Relaxed structures: P4/nmm BaHfN2(001) on P-421m BaTe3(001)

4 cells of BaHfN2(001) on 1 of BaTe3(001), with [010] along [100]; the film is strained by −3.3% and −3.3% in the plane and +4.4% along its normal. The learned potential PET-MAD placed the film on the substrate, for up to three pairs of terminations. DFT then relaxed up to 6 Å on each side of the interface, with the rest of the substrate held and the rest of the film rigid, and the same atoms of each slab alone.

The strained slab of P4/nmm BaHfN2(001) alone (24 Ba, 24 Hf and 48 N atoms), relaxed in r2SCAN+rVV10:
96
Lattice="7.9709 0 0 0 7.9709 0 0 0 38.4" pbc="T T F"
Ba 0.045 0.032 7.337
Ba 4.031 0.032 7.337
Ba 0.046 4.018 7.338
Ba 4.031 4.017 7.338
N 2.034 2.025 7.722
N 6.019 2.025 7.722
N 2.034 6.011 7.722
N 6.019 6.011 7.722
Hf 2.035 2.025 9.709
Hf 6.02 2.025 9.709
Hf 2.035 6.011 9.709
Hf 6.02 6.011 9.709
N 2.035 0.033 10.484
N 6.02 0.033 10.484
N 0.042 2.025 10.484
N 4.028 2.026 10.484
N 2.035 4.018 10.484
N 6.02 4.018 10.484
N 0.042 6.011 10.484
N 4.028 6.011 10.484
Hf 0.042 0.033 11.252
Hf 4.028 0.033 11.252
Hf 0.042 4.018 11.252
Hf 4.028 4.018 11.252
N 0.042 0.034 13.246
N 4.027 0.034 13.246
N 0.042 4.019 13.246
N 4.027 4.019 13.246
Ba 2.035 2.026 13.547
Ba 6.021 2.026 13.547
Ba 2.035 6.011 13.547
Ba 6.021 6.011 13.547
Ba 0.043 0.033 16.128
Ba 4.028 0.033 16.128
Ba 0.043 4.019 16.128
Ba 4.028 4.019 16.128
N 2.036 2.026 16.43
N 6.021 2.026 16.43
N 2.036 6.011 16.43
N 6.021 6.011 16.43
Hf 2.035 2.026 18.428
Hf 6.021 2.026 18.428
Hf 2.035 6.011 18.428
Hf 6.021 6.011 18.428
N 2.035 0.033 19.202
N 6.021 0.033 19.202
N 0.043 2.025 19.2
N 4.028 2.025 19.2
N 2.035 4.018 19.202
N 6.021 4.018 19.202
N 0.043 6.01 19.2
N 4.028 6.01 19.2
Hf 0.042 0.033 19.976
Hf 4.028 0.033 19.976
Hf 0.042 4.018 19.976
Hf 4.028 4.018 19.976
N 0.042 0.034 21.973
N 4.027 0.034 21.973
N 0.042 4.019 21.973
N 4.027 4.019 21.973
Ba 2.035 2.026 22.274
Ba 6.021 2.026 22.274
Ba 2.035 6.011 22.274
Ba 6.021 6.011 22.274
Ba 0.043 0.033 24.855
Ba 4.028 0.033 24.855
Ba 0.043 4.019 24.855
Ba 4.028 4.019 24.855
N 2.036 2.026 25.157
N 6.021 2.026 25.157
N 2.036 6.011 25.157
N 6.021 6.011 25.157
Hf 2.037 2.024 27.155
Hf 6.022 2.024 27.155
Hf 2.037 6.01 27.155
Hf 6.022 6.01 27.155
N 2.037 0.03 27.921
N 6.022 0.03 27.921
N 0.044 2.023 27.92
N 4.03 2.023 27.92
N 2.037 4.016 27.921
N 6.022 4.016 27.921
N 0.044 6.008 27.92
N 4.03 6.008 27.92
Hf 0.041 0.029 28.71
Hf 4.027 0.029 28.71
Hf 0.041 4.015 28.71
Hf 4.027 4.015 28.71
N 0.035 0.024 30.696
N 4.021 0.024 30.696
N 0.035 4.01 30.696
N 4.021 4.01 30.696
Ba 2.038 2.021 31.18
Ba 6.023 2.021 31.18
Ba 2.038 6.006 31.18
Ba 6.023 6.006 31.18
